Relaxed point defects in Rb2Cu2TiS4 (P42/mcm)

Each is one defect in a periodic cell, named by the atoms that it adds and removes. Nearby atoms may have rearranged, and its site needn't be the most stable one. Unless it was free, the lattice is the bulk crystal's, which may come from another functional.

Rb in place of one S atom (Cu16Rb17S31Ti8, charge +1), loosely relaxed in r2SCAN:
72
Lattice="11.1812 0 0 0 11.1812 0 0 0 13.2929" pbc="T T T"
Rb 7.051 7.05 0.026
S 9.674 1.298 1.919
S 1.294 9.685 1.922
S 4.222 1.31 2.082
S 1.314 4.219 2.084
S 6.923 4.241 2.06
S 4.242 6.922 2.06
S 9.842 6.892 2.08
S 6.892 9.84 2.081
Cu 10.763 2.917 2.999
Cu 2.922 10.755 2.997
Ti 11.025 11.037 3.01
Ti 5.618 5.617 3.307
Cu 8.395 5.562 3.326
Cu 5.563 8.394 3.326
Ti 5.595 0.003 3.358
Cu 5.63 2.809 3.368
Ti 0.004 5.595 3.357
Cu 2.81 5.628 3.368
Cu 11.148 8.339 3.367
Cu 8.335 11.146 3.368
Rb 2.17 2.158 4.51
S 6.931 1.337 4.624
S 9.859 4.221 4.613
S 1.339 6.932 4.623
S 6.951 6.949 4.562
S 4.222 9.858 4.614
S 9.906 9.906 4.633
S 4.333 4.331 4.671
Rb 9.658 1.463 6.658
Rb 7.091 4.177 6.68
Rb 4.178 7.09 6.68
Rb 9.71 7.09 6.654
Rb 1.462 9.657 6.659
Rb 7.092 9.709 6.654
Rb 4.38 1.456 6.892
Rb 1.457 4.377 6.885
S 1.356 1.354 8.575
S 4.269 4.267 8.745
S 9.855 4.296 8.717
S 6.941 6.94 8.717
S 9.846 9.844 8.698
S 4.298 9.854 8.717
S 6.987 1.348 8.774
S 1.349 6.984 8.772
Ti 0.025 0.022 9.906
Cu 2.815 0.04 9.919
Cu 0.041 2.812 9.919
Ti 5.622 0.004 10.009
Cu 5.627 2.812 10.014
Ti 0.005 5.619 10.009
Cu 2.812 5.624 10.013
Ti 5.609 5.608 9.997
Cu 8.394 5.619 9.984
Cu 5.62 8.392 9.985
Cu 11.162 8.414 10.001
Cu 8.417 11.159 10.002
S 4.257 1.349 11.231
S 9.895 1.355 11.188
S 1.35 4.254 11.231
S 1.358 9.893 11.187
S 6.945 4.28 11.263
S 4.28 6.943 11.262
S 9.842 6.942 11.265
S 6.944 9.84 11.265
Rb 1.454 1.453 13.24
Rb 9.694 4.147 13.223
Rb 4.147 9.692 13.221
Rb 9.686 9.683 13.204
Rb 7.008 1.459 13.264
Rb 4.129 4.128 13.288
Rb 1.461 7.008 13.266

Rb in place of one S atom (Cu16Rb17S31Ti8, charge +3), relaxed in r2SCAN:
72
Lattice="11.1812 0 0 0 11.1812 0 0 0 13.2929" pbc="T T T"
S 9.735 1.265 1.945
S 1.268 9.735 1.945
S 4.23 1.255 2.055
S 1.256 4.231 2.054
S 6.927 4.234 2.062
S 4.239 6.927 2.063
S 9.85 6.947 2.122
S 6.949 9.849 2.118
Cu 10.621 3.009 2.925
Cu 3.008 10.621 2.93
Ti 11.069 11.068 3.096
Ti 5.604 5.602 3.303
Cu 8.396 5.568 3.319
Cu 5.585 8.391 3.318
Cu 5.636 2.798 3.364
Cu 2.801 5.635 3.363
Ti 11.179 5.614 3.374
Cu 0.005 8.379 3.379
Ti 5.615 11.177 3.372
Cu 8.381 11.179 3.381
Rb 2.155 2.157 4.373
S 6.941 1.346 4.62
S 9.841 4.229 4.628
S 4.296 4.294 4.646
S 1.35 6.939 4.62
S 6.941 6.933 4.556
S 4.235 9.834 4.625
S 9.961 9.957 4.653
Rb 7.055 4.192 6.716
Rb 4.191 7.054 6.717
Rb 9.692 7.062 6.723
Rb 7.062 9.693 6.722
Rb 9.597 1.513 6.799
Rb 1.515 9.595 6.798
Rb 4.37 1.464 6.931
Rb 1.465 4.369 6.931
S 1.352 1.35 8.57
S 4.263 4.263 8.748
S 9.841 4.292 8.726
S 6.941 6.943 8.728
S 4.293 9.842 8.726
S 9.839 9.839 8.694
S 6.977 1.352 8.778
S 1.351 6.975 8.777
Ti 0.019 0.018 9.902
Cu 2.812 0.04 9.919
Cu 0.037 2.81 9.918
Ti 5.615 0.003 10.001
Cu 5.62 2.813 10.017
Ti 0.003 5.614 10.001
Cu 2.813 5.62 10.017
Ti 5.604 5.605 9.994
Cu 8.387 5.622 9.997
Cu 5.621 8.388 9.997
Cu 11.156 8.412 10.001
Cu 8.413 11.154 10.002
S 4.248 1.352 11.22
S 9.889 1.351 11.187
S 1.35 4.249 11.223
S 1.354 9.889 11.185
S 6.941 4.273 11.253
S 4.273 6.942 11.254
S 9.841 6.947 11.257
S 6.947 9.84 11.257
Rb 1.476 1.477 13.143
Rb 9.675 4.173 13.145
Rb 4.172 9.674 13.146
Rb 9.681 9.679 13.136
Rb 7.014 1.474 13.22
Rb 1.473 7.015 13.219
Rb 4.135 4.136 13.254
Rb 7.05 7.049 13.286

Rb in place of one S atom (Cu16Rb17S31Ti8, charge +2, atomic moments summing to 0.8 μB), loosely relaxed in r2SCAN:
72
Lattice="11.1812 0 0 0 11.1812 0 0 0 13.2929" pbc="T T T"
Rb 7.053 7.052 0.018
S 9.708 1.292 1.936
S 1.293 9.709 1.935
S 4.224 1.277 2.065
S 1.278 4.222 2.064
S 6.92 4.235 2.062
S 4.236 6.919 2.063
S 9.847 6.92 2.108
S 6.92 9.845 2.107
Cu 10.649 3.007 2.927
Cu 3.007 10.646 2.927
Ti 11.041 11.041 3.065
Ti 5.604 5.603 3.309
Cu 8.388 5.568 3.322
Cu 5.571 8.386 3.323
Cu 8.346 0.002 3.38
Cu 5.626 2.799 3.367
Ti 0 5.604 3.371
Cu 2.8 5.623 3.366
Cu 0.007 8.345 3.38
Ti 5.605 11.18 3.371
Rb 2.122 2.119 4.403
S 6.925 1.343 4.636
S 9.843 4.232 4.628
S 1.346 6.922 4.635
S 6.939 6.936 4.562
S 4.234 9.84 4.627
S 9.908 9.905 4.627
S 4.299 4.297 4.656
Rb 9.621 1.491 6.732
Rb 7.07 4.187 6.701
Rb 4.188 7.069 6.702
Rb 9.698 7.073 6.694
Rb 1.491 9.62 6.731
Rb 7.074 9.698 6.693
Rb 4.352 1.475 6.901
Rb 1.477 4.35 6.898
S 1.352 1.351 8.568
S 9.856 4.298 8.72
S 6.944 6.945 8.725
S 9.846 9.845 8.7
S 4.298 9.856 8.72
S 6.981 1.353 8.774
S 4.272 4.272 8.75
S 1.353 6.98 8.773
Ti 0.025 0.023 9.906
Cu 2.817 0.044 9.917
Cu 0.043 2.815 9.918
Ti 5.623 0.006 10.007
Cu 5.63 2.818 10.016
Ti 0.006 5.621 10.007
Cu 2.819 5.628 10.016
Ti 5.613 5.612 10.001
Cu 8.398 5.624 9.988
Cu 5.624 8.397 9.989
Cu 11.169 8.416 10.002
Cu 8.417 11.167 10.002
S 4.26 1.352 11.228
S 9.897 1.357 11.188
S 1.353 4.258 11.228
S 1.36 9.896 11.187
S 6.948 4.284 11.263
S 4.284 6.946 11.264
S 9.848 6.95 11.265
S 6.95 9.847 11.265
Rb 1.465 1.464 13.182
Rb 7.013 1.466 13.248
Rb 9.68 4.166 13.173
Rb 1.467 7.012 13.247
Rb 4.166 9.679 13.173
Rb 9.694 9.693 13.177
Rb 4.137 4.136 13.267

Cu in place of one S atom (Cu17Rb16S31Ti8, charge +1), relaxed in r2SCAN:
72
Lattice="11.1812 0 0 0 11.1812 0 0 0 13.2929" pbc="T T T"
Rb 4.129 4.128 0.001
Rb 7.038 7.038 0.016
S 9.757 1.305 2.011
S 1.301 9.759 2.008
S 6.911 4.24 2.085
S 4.244 6.911 2.084
S 9.89 6.887 2.073
S 6.89 9.892 2.07
S 4.113 1.403 2.218
S 1.406 4.113 2.217
Ti 0.018 0.021 3.161
Cu 1.988 1.984 3.211
Cu 10.922 2.813 3.306
Cu 8.387 5.594 3.318
Cu 5.602 8.385 3.313
Cu 2.824 10.91 3.285
Ti 5.571 0.013 3.378
Cu 5.613 2.806 3.404
Ti 0.015 5.569 3.379
Cu 2.807 5.613 3.401
Ti 5.594 5.593 3.355
Cu 11.174 8.382 3.37
Cu 8.382 11.175 3.37
S 6.926 1.324 4.636
S 9.805 4.257 4.62
S 1.325 6.926 4.636
S 6.945 6.943 4.584
S 4.26 9.799 4.615
S 9.968 9.969 4.632
S 4.269 4.269 4.663
Rb 4.138 1.455 6.697
Rb 9.675 1.482 6.694
Rb 1.456 4.139 6.696
Rb 7.043 4.145 6.694
Rb 4.145 7.043 6.695
Rb 9.702 7.064 6.676
Rb 1.482 9.677 6.692
Rb 7.064 9.702 6.675
S 1.325 1.325 8.658
S 6.913 1.334 8.727
S 4.248 4.248 8.735
S 9.834 4.261 8.707
S 1.334 6.913 8.726
S 6.92 6.921 8.734
S 4.261 9.835 8.707
S 9.83 9.83 8.696
Cu 11.166 2.784 9.943
Cu 2.784 11.167 9.943
Ti 11.17 11.17 9.942
Cu 5.576 2.788 10.002
Cu 2.788 5.577 10.001
Ti 5.584 5.584 10.005
Cu 8.377 5.58 9.992
Ti 11.172 5.582 9.988
Cu 5.58 8.377 9.992
Cu 11.159 8.373 9.97
Ti 5.581 11.172 9.988
Cu 8.373 11.159 9.97
S 4.229 1.318 11.247
S 9.838 1.321 11.214
S 1.318 4.229 11.246
S 1.321 9.838 11.213
S 6.92 4.245 11.263
S 4.245 6.92 11.263
S 9.838 6.915 11.254
S 6.915 9.838 11.253
Rb 1.434 1.433 13.172
Rb 9.677 9.677 13.24
Rb 7.008 1.467 13.279
Rb 9.705 4.124 13.274
Rb 1.467 7.006 13.28
Rb 4.124 9.704 13.27

Cu in place of one S atom (Cu17Rb16S31Ti8, charge +3), loosely relaxed in r2SCAN:
72
Lattice="11.1812 0 0 0 11.1812 0 0 0 13.2929" pbc="T T T"
Rb 7.035 7.031 0.016
S 9.78 1.279 2.021
S 1.284 9.785 2.012
S 6.911 4.229 2.086
S 4.229 6.903 2.085
S 9.905 6.912 2.11
S 6.911 9.894 2.11
S 4.128 1.378 2.188
S 1.377 4.118 2.197
Cu 2.14 2.138 2.974
Ti 0.047 0.045 3.197
Cu 10.89 2.851 3.177
Cu 2.85 10.898 3.172
Ti 5.586 5.582 3.345
Cu 8.385 5.595 3.306
Cu 5.593 8.38 3.305
Ti 5.592 0.003 3.411
Cu 5.625 2.793 3.398
Ti 0.005 5.59 3.416
Cu 2.794 5.615 3.401
Cu 0.015 8.41 3.382
Cu 8.411 11.175 3.387
S 6.937 1.323 4.643
S 4.252 4.246 4.641
S 9.803 4.232 4.602
S 1.33 6.931 4.649
S 6.939 6.937 4.567
S 4.227 9.804 4.595
S 10.023 10.013 4.654
Rb 7.034 4.152 6.712
Rb 4.153 7.033 6.712
Rb 9.685 7.054 6.71
Rb 7.052 9.684 6.71
Rb 4.161 1.465 6.751
Rb 9.633 1.499 6.778
Rb 1.465 4.158 6.752
Rb 1.501 9.631 6.779
S 1.322 1.321 8.664
S 4.238 4.243 8.749
S 9.824 4.263 8.723
S 6.919 6.924 8.749
S 4.259 9.826 8.727
S 9.819 9.82 8.707
S 6.909 1.334 8.753
S 1.33 6.911 8.751
Cu 11.16 2.78 9.947
Ti 11.162 11.164 9.943
Cu 5.563 2.784 10.015
Cu 2.781 5.569 10.017
Ti 5.58 5.581 10.002
Cu 8.364 5.579 10.005
Ti 11.163 5.579 9.999
Cu 5.568 8.368 10.007
Cu 11.149 8.366 9.992
Cu 8.365 11.146 9.991
Cu 2.781 11.162 9.952
Ti 5.58 11.165 10.002
S 4.218 1.318 11.243
S 9.829 1.317 11.212
S 1.313 4.222 11.245
S 1.322 9.827 11.207
S 6.916 4.235 11.251
S 4.232 6.918 11.252
S 9.821 6.913 11.254
S 6.911 9.822 11.255
Rb 1.425 1.425 13.097
Rb 9.675 4.133 13.236
Rb 4.134 9.677 13.239
Rb 9.67 9.671 13.221
Rb 7.021 1.463 13.252
Rb 4.137 4.135 13.263
Rb 1.465 7.023 13.252

Cu in place of one S atom (Cu17Rb16S31Ti8, charge -1), relaxed in r2SCAN:
72
Lattice="11.1812 0 0 0 11.1812 0 0 0 13.2929" pbc="T T T"
Rb 1.461 1.46 0.043
Rb 7.068 1.451 0.029
Rb 4.109 4.108 0.035
Rb 9.724 4.133 0.026
Rb 1.452 7.065 0.028
Rb 7.058 7.057 0.01
Rb 4.135 9.722 0.026
Rb 9.756 9.755 0.013
S 9.83 1.349 1.941
S 1.348 9.827 1.939
S 9.815 6.983 2.044
S 6.985 9.813 2.045
S 4.243 1.27 2.103
S 1.273 4.241 2.101
S 6.898 4.248 2.056
S 4.251 6.895 2.054
Cu 8.45 0.042 3.283
Ti 0.128 0.126 3.299
Cu 5.571 2.761 3.329
Cu 2.764 5.572 3.326
Ti 5.563 5.561 3.337
Cu 8.35 5.632 3.304
Ti 11.139 5.646 3.317
Cu 5.632 8.348 3.304
Cu 0.042 8.448 3.284
Ti 5.647 11.136 3.319
Cu 11.029 2.822 3.428
Cu 2.822 11.021 3.425
Cu 1.633 1.629 4.392
S 6.96 1.333 4.58
S 4.214 4.212 4.599
S 9.788 4.342 4.604
S 6.897 6.895 4.612
S 1.336 6.957 4.579
S 4.343 9.784 4.605
S 9.953 9.951 4.593
Rb 4.19 1.427 6.642
Rb 9.755 1.51 6.581
Rb 7.053 4.118 6.637
Rb 1.429 4.19 6.64
Rb 4.12 7.051 6.637
Rb 9.734 7.109 6.61
Rb 7.111 9.732 6.61
Rb 1.512 9.752 6.581
S 6.937 1.349 8.693
S 1.358 1.356 8.652
S 4.262 4.261 8.706
S 9.852 4.28 8.697
S 1.349 6.938 8.693
S 6.93 6.931 8.692
S 4.279 9.852 8.698
S 9.861 9.86 8.678
Ti 0.02 0.02 9.931
Cu 2.816 0.032 9.937
Cu 8.406 0.021 9.943
Cu 0.032 2.816 9.936
Cu 0.02 8.406 9.946
Ti 5.609 0.01 9.966
Cu 5.608 2.806 9.969
Ti 0.01 5.609 9.966
Cu 2.806 5.608 9.967
Ti 5.599 5.599 9.968
Cu 8.396 5.614 9.964
Cu 5.614 8.396 9.966
S 4.272 1.344 11.234
S 9.874 1.358 11.194
S 1.346 4.272 11.232
S 6.937 4.271 11.238
S 4.271 6.936 11.238
S 9.861 6.95 11.226
S 1.358 9.874 11.195
S 6.951 9.862 11.224

Cu in place of one S atom (Cu17Rb16S31Ti8, charge +2, atomic moments summing to 0.7 μB), relaxed in r2SCAN:
72
Lattice="11.1812 0 0 0 11.1812 0 0 0 13.2929" pbc="T T T"
Rb 7.036 7.035 0.005
S 9.764 1.284 2.017
S 1.284 9.765 2.016
S 6.903 4.227 2.087
S 4.23 6.902 2.087
S 9.901 6.89 2.097
S 6.892 9.9 2.096
S 4.118 1.385 2.203
S 1.385 4.116 2.203
Cu 2.104 2.103 3.014
Ti 0.024 0.024 3.194
Cu 10.881 2.849 3.177
Cu 2.849 10.879 3.177
Cu 8.383 5.584 3.309
Cu 5.588 8.382 3.31
Ti 5.58 0.006 3.414
Cu 5.617 2.797 3.416
Ti 0.007 5.579 3.415
Cu 2.799 5.615 3.414
Ti 5.586 5.585 3.353
Cu 11.179 8.387 3.386
Cu 8.388 11.176 3.387
S 9.8 4.229 4.609
S 6.943 6.94 4.57
S 4.231 9.799 4.609
S 9.984 9.982 4.647
S 6.926 1.322 4.656
S 4.257 4.255 4.661
S 1.325 6.925 4.655
Rb 7.036 4.152 6.718
Rb 4.153 7.036 6.718
Rb 9.689 7.056 6.71
Rb 7.056 9.689 6.709
Rb 4.164 1.465 6.754
Rb 9.641 1.491 6.76
Rb 1.468 4.163 6.755
Rb 1.492 9.64 6.76
S 1.321 1.321 8.654
S 6.915 1.333 8.744
S 4.248 4.248 8.744
S 9.832 4.265 8.715
S 1.332 6.915 8.742
S 6.921 6.922 8.738
S 4.265 9.833 8.715
S 9.826 9.826 8.703
Cu 11.167 2.783 9.942
Cu 2.784 11.167 9.942
Ti 11.169 11.168 9.944
Cu 5.576 2.789 10.009
Cu 2.789 5.577 10.008
Ti 5.586 5.586 10.007
Cu 8.376 5.586 9.996
Ti 11.169 5.583 9.998
Cu 5.584 8.376 9.996
Cu 11.154 8.372 9.981
Ti 5.583 11.169 9.999
Cu 8.373 11.153 9.981
S 9.837 1.321 11.213
S 1.317 4.228 11.25
S 1.322 9.836 11.213
S 4.228 1.317 11.251
S 6.921 4.247 11.262
S 4.246 6.921 11.263
S 9.834 6.917 11.261
S 6.916 9.833 11.261
Rb 1.432 1.432 13.104
Rb 7.016 1.468 13.246
Rb 9.682 4.134 13.229
Rb 1.469 7.015 13.246
Rb 4.133 9.682 13.229
Rb 9.673 9.672 13.215
Rb 4.137 4.136 13.258

Cu in place of one Ti atom (Cu17Rb16S32Ti7, charge -3), loosely relaxed in r2SCAN:
72
Lattice="11.1812 0 0 0 11.1812 0 0 0 13.2929" pbc="T T T"
Rb 4.093 4.092 0.031
Rb 7.091 7.09 0.03
Rb 7.1 1.434 0.069
Rb 9.749 4.084 0.07
Rb 1.436 7.101 0.071
Rb 4.083 9.746 0.07
Rb 1.36 1.357 0.241
Rb 9.828 9.823 0.241
S 4.278 1.345 2.047
S 9.769 1.415 1.975
S 1.347 4.274 2.046
S 6.916 4.269 2.043
S 4.271 6.913 2.046
S 9.84 6.91 2.048
S 1.417 9.769 1.983
S 6.913 9.837 2.046
Cu 0.002 0.008 3.3
Cu 2.755 0.02 3.324
Ti 5.596 0 3.322
Cu 0.008 2.756 3.317
Cu 5.599 2.796 3.325
Ti 0.003 5.592 3.322
Cu 2.8 5.591 3.327
Ti 5.594 5.589 3.329
Cu 8.388 5.589 3.324
Cu 5.595 8.384 3.325
Cu 11.174 8.437 3.324
Cu 8.442 11.18 3.324
S 6.921 1.342 4.594
S 4.266 4.259 4.602
S 9.843 4.262 4.59
S 1.345 6.915 4.594
S 6.923 6.917 4.602
S 4.267 9.839 4.59
S 1.413 1.416 4.663
S 9.768 9.768 4.664
Rb 9.825 1.355 6.398
Rb 1.357 9.822 6.393
Rb 4.091 1.433 6.575
Rb 1.438 4.084 6.577
Rb 7.096 4.084 6.615
Rb 4.09 7.093 6.616
Rb 9.75 7.093 6.576
Rb 7.098 9.745 6.577
S 1.337 1.339 8.704
S 6.926 1.337 8.699
S 4.258 4.259 8.698
S 9.845 4.256 8.699
S 1.336 6.929 8.699
S 6.924 6.924 8.697
S 4.253 9.846 8.7
S 9.843 9.845 8.705
Ti 0 0.001 9.965
Cu 2.795 0.004 9.966
Ti 5.591 0 9.968
Cu 8.387 0.003 9.966
Cu 5.59 2.793 9.969
Cu 11.18 2.795 9.965
Ti 0.001 5.591 9.968
Cu 2.793 5.593 9.968
Ti 5.591 5.591 9.97
Cu 8.389 5.592 9.969
Cu 5.59 8.389 9.968
Cu 11.179 8.388 9.966
S 4.258 1.334 11.241
S 9.848 1.335 11.23
S 1.334 4.257 11.239
S 6.922 4.26 11.243
S 4.26 6.922 11.244
S 9.849 6.925 11.241
S 1.335 9.848 11.229
S 6.926 9.849 11.238

Cu in place of one Ti atom (Cu17Rb16S32Ti7, charge -2, atomic moments summing to 0.8 μB), relaxed in r2SCAN:
72
Lattice="11.1812 0 0 0 11.1812 0 0 0 13.2929" pbc="T T T"
Rb 7.089 1.442 0.046
Rb 4.1 4.098 0.01
Rb 9.741 4.094 0.046
Rb 1.444 7.09 0.046
Rb 7.085 7.083 0.01
Rb 4.093 9.739 0.046
Rb 1.376 1.373 0.175
Rb 9.812 9.808 0.175
S 4.268 1.345 2.05
S 9.78 1.406 2.01
S 1.347 4.266 2.048
S 6.917 4.268 2.049
S 9.84 6.917 2.05
S 1.406 9.779 2.013
S 6.92 9.837 2.048
S 4.27 6.914 2.051
Cu 0.002 0.004 3.315
Cu 2.751 0.033 3.326
Ti 5.594 0 3.316
Cu 0.033 2.751 3.322
Cu 5.597 2.796 3.326
Ti 0.003 5.591 3.317
Cu 2.8 5.591 3.327
Ti 5.593 5.59 3.329
Cu 8.388 5.589 3.326
Cu 5.595 8.384 3.327
Cu 11.156 8.435 3.326
Cu 8.438 11.155 3.325
S 6.92 1.336 4.59
S 4.262 4.257 4.6
S 9.849 4.263 4.587
S 1.34 6.916 4.589
S 6.926 6.922 4.601
S 4.268 9.845 4.587
S 1.351 1.35 4.651
S 9.837 9.834 4.65
Rb 9.783 1.403 6.488
Rb 1.406 9.779 6.486
Rb 4.091 1.439 6.602
Rb 1.442 4.088 6.601
Rb 7.083 4.1 6.633
Rb 4.103 7.08 6.634
Rb 9.744 7.092 6.601
Rb 7.095 9.741 6.601
S 1.337 1.339 8.7
S 6.925 1.337 8.695
S 4.255 4.256 8.696
S 9.845 4.258 8.695
S 1.335 6.926 8.695
S 6.926 6.927 8.695
S 4.256 9.847 8.695
S 9.843 9.845 8.7
Ti 0 0.001 9.96
Cu 2.795 0.004 9.961
Ti 5.591 0.001 9.967
Cu 8.387 0.003 9.961
Cu -0.001 2.796 9.961
Cu 5.589 2.793 9.966
Ti 0 5.591 9.967
Cu 2.793 5.591 9.965
Ti 5.591 5.591 9.964
Cu 8.39 5.594 9.966
Cu 5.592 8.39 9.965
Cu 11.179 8.387 9.961
S 4.256 1.333 11.238
S 9.847 1.335 11.224
S 1.333 4.255 11.236
S 6.923 4.26 11.237
S 4.261 6.922 11.237
S 9.849 6.927 11.238
S 1.336 9.847 11.222
S 6.928 9.849 11.236

Ti in place of one S atom (Cu16Rb16S31Ti9, charge +2, atomic moments summing to 1.5 μB), relaxed in r2SCAN:
72
Lattice="11.1812 0 0 0 11.1812 0 0 0 13.2929" pbc="T T T"
S 4.239 1.35 2.044
S 9.826 1.343 2.02
S 1.353 4.235 2.045
S 1.344 9.824 2.018
S 6.91 4.241 2.068
S 4.244 6.908 2.069
S 9.839 6.935 2.133
S 6.937 9.837 2.133
Ti 0.071 0.069 3.208
Cu 5.645 2.761 3.316
Cu 11.094 2.794 3.324
Cu 2.763 5.644 3.316
Ti 5.563 5.561 3.305
Cu 2.798 11.088 3.322
Cu 8.426 0.031 3.366
Ti 2.58 2.576 3.378
Cu 8.364 5.557 3.356
Ti 11.16 5.61 3.379
Cu 0.034 8.425 3.365
Cu 5.56 8.363 3.357
Ti 5.611 11.158 3.379
S 6.93 1.334 4.617
S 4.134 4.131 4.562
S 9.847 4.233 4.604
S 1.336 6.929 4.617
S 6.861 6.858 4.611
S 4.236 9.844 4.604
S 9.997 9.994 4.637
Rb 9.698 1.483 6.714
Rb 7.057 4.113 6.723
Rb 4.114 7.057 6.724
Rb 9.706 7.08 6.69
Rb 1.483 9.697 6.714
Rb 7.081 9.705 6.69
Rb 4.157 1.424 6.798
Rb 1.426 4.157 6.797
S 1.334 1.333 8.676
S 6.931 1.325 8.73
S 4.251 4.251 8.712
S 9.829 4.27 8.722
S 1.325 6.932 8.73
S 6.928 6.928 8.702
S 4.27 9.83 8.723
S 9.835 9.835 8.695
Ti 11.175 11.174 9.943
Cu 5.592 2.79 9.982
Cu 11.172 2.794 9.954
Cu 2.79 5.592 9.981
Ti 5.593 5.593 9.969
Cu 8.38 5.612 9.983
Ti 11.169 5.596 9.995
Cu 5.612 8.38 9.984
Cu 11.154 8.385 9.977
Cu 2.794 11.172 9.956
Ti 5.596 11.169 9.996
Cu 8.386 11.154 9.977
S 4.249 1.326 11.242
S 9.844 1.326 11.214
S 1.326 4.248 11.241
S 6.928 4.259 11.236
S 4.259 6.927 11.236
S 1.327 9.843 11.214
S 9.836 6.931 11.261
S 6.932 9.836 11.262
Rb 1.432 1.431 13.138
Rb 7.074 1.449 13.232
Rb 4.148 4.146 13.154
Rb 9.692 4.133 13.236
Rb 1.45 7.071 13.232
Rb 4.134 9.691 13.234
Rb 7.055 7.054 13.265
Rb 9.708 9.706 13.252

Ti in place of one S atom (Cu16Rb16S31Ti9, charge +4), loosely relaxed in r2SCAN:
72
Lattice="11.1812 0 0 0 11.1812 0 0 0 13.2929" pbc="T T T"
S 1.389 4.214 1.984
S 1.25 9.829 2.026
S 9.805 1.339 2.065
S 4.092 1.356 2.095
S 6.873 4.193 2.127
S 4.251 6.892 2.082
S 9.821 6.895 2.137
S 6.899 9.856 2.14
Cu 2.893 10.828 3.125
Ti 2.636 2.77 3.227
Ti 0.007 0.07 3.259
Ti 5.548 5.546 3.333
Cu 2.749 5.65 3.303
Cu 5.579 8.344 3.342
Cu 8.386 0.019 3.37
Cu 5.566 2.746 3.37
Cu 11.156 2.724 3.405
Cu 8.35 5.533 3.363
Ti 11.146 5.594 3.377
Cu 11.136 8.41 3.371
Ti 5.589 11.142 3.413
S 6.889 1.332 4.621
S 4.022 4.089 4.586
S 9.856 4.199 4.584
S 6.854 6.841 4.609
S 1.32 6.928 4.58
S 4.22 9.796 4.603
S 9.947 9.989 4.646
Rb 9.692 7.051 6.737
Rb 9.663 1.469 6.791
Rb 7.077 4.104 6.79
Rb 4.101 7.058 6.792
Rb 1.462 9.654 6.792
Rb 7.067 9.681 6.751
Rb 4.159 1.404 6.881
Rb 1.385 4.163 6.874
S 1.325 1.324 8.687
S 6.919 1.317 8.747
S 4.237 4.232 8.71
S 9.818 4.256 8.743
S 1.318 6.918 8.749
S 6.925 6.917 8.707
S 4.259 9.816 8.733
S 9.824 9.819 8.707
Cu 5.566 2.776 9.988
Cu 11.161 2.781 9.969
Cu 2.781 5.562 9.986
Ti 5.585 5.579 9.96
Cu 8.37 5.598 9.992
Ti 11.159 5.585 10.012
Cu 5.604 8.364 9.982
Cu 11.142 8.371 9.985
Cu 8.372 11.143 9.98
Cu 2.782 11.157 9.962
Ti 5.587 11.154 10.007
Ti 11.163 11.162 9.955
S 9.824 1.314 11.218
S 6.916 4.242 11.229
S 4.247 6.911 11.224
S 1.316 9.827 11.218
S 4.233 1.309 11.257
S 1.317 4.231 11.256
S 9.82 6.921 11.267
S 6.924 9.815 11.26
Rb 1.398 1.409 13.073
Rb 4.163 4.145 13.093
Rb 7.063 1.442 13.188
Rb 9.66 4.112 13.19
Rb 7.045 7.032 13.228
Rb 1.442 7.075 13.175
Rb 4.122 9.656 13.155
Rb 9.677 9.69 13.198

Ti in place of one S atom (Cu16Rb16S31Ti9, charge -2), relaxed in r2SCAN:
72
Lattice="11.1812 0 0 0 11.1812 0 0 0 13.2929" pbc="T T T"
Rb 7.042 1.416 0.048
Rb 1.419 7.042 0.045
Rb 9.701 4.118 0.052
Rb 7.026 7.026 0.08
Rb 4.119 9.693 0.052
Rb 9.705 9.705 0.072
S 4.166 1.348 2.017
S 9.833 1.324 1.978
S 1.353 4.174 2.009
S 6.898 4.193 2.049
S 4.195 6.9 2.045
S 1.315 9.831 1.962
S 9.834 6.902 2.086
S 6.909 9.835 2.087
Cu 8.433 0.034 3.328
Ti 0.168 0.166 3.315
Cu 5.549 2.76 3.339
Ti 5.499 5.499 3.319
Cu 8.344 5.542 3.347
Cu 2.763 5.55 3.345
Cu 5.542 8.344 3.345
Cu 0.034 8.429 3.318
Ti 2.585 2.595 3.357
Ti 11.175 5.554 3.376
Ti 5.559 11.173 3.377
Cu 2.716 11.164 3.529
Cu 11.162 2.709 3.576
S 6.92 1.34 4.62
S 9.778 4.227 4.643
S 6.836 6.835 4.625
S 1.34 6.924 4.615
S 4.22 9.781 4.634
S 9.993 9.988 4.645
S 4.103 4.111 4.694
Rb 9.694 1.492 6.626
Rb 7.015 4.113 6.64
Rb 4.11 7.019 6.638
Rb 9.706 7.055 6.579
Rb 1.49 9.696 6.625
Rb 7.056 9.702 6.581
Rb 4.122 1.385 6.695
Rb 1.385 4.128 6.695
S 1.323 1.32 8.67
S 6.915 1.316 8.706
S 4.238 4.234 8.704
S 9.808 4.249 8.702
S 1.323 6.913 8.708
S 6.913 6.911 8.693
S 4.255 9.809 8.705
S 9.821 9.825 8.679
Cu 11.153 2.777 9.948
Cu 2.779 11.148 9.95
Ti 11.159 11.161 9.939
Cu 5.572 2.772 9.98
Cu 2.775 5.561 9.979
Ti 5.577 5.575 9.979
Cu 8.364 5.59 9.982
Ti 11.156 5.578 9.975
Cu 5.595 8.365 9.985
Cu 11.143 8.366 9.957
Cu 8.365 11.145 9.966
Ti 5.58 11.155 9.979
S 4.232 1.302 11.248
S 9.825 1.309 11.214
S 1.304 4.226 11.246
S 6.916 4.236 11.249
S 4.239 6.913 11.247
S 1.308 9.823 11.21
S 9.825 6.913 11.257
S 6.913 9.826 11.263
Rb 1.393 1.394 13.229
Rb 4.134 4.135 13.23
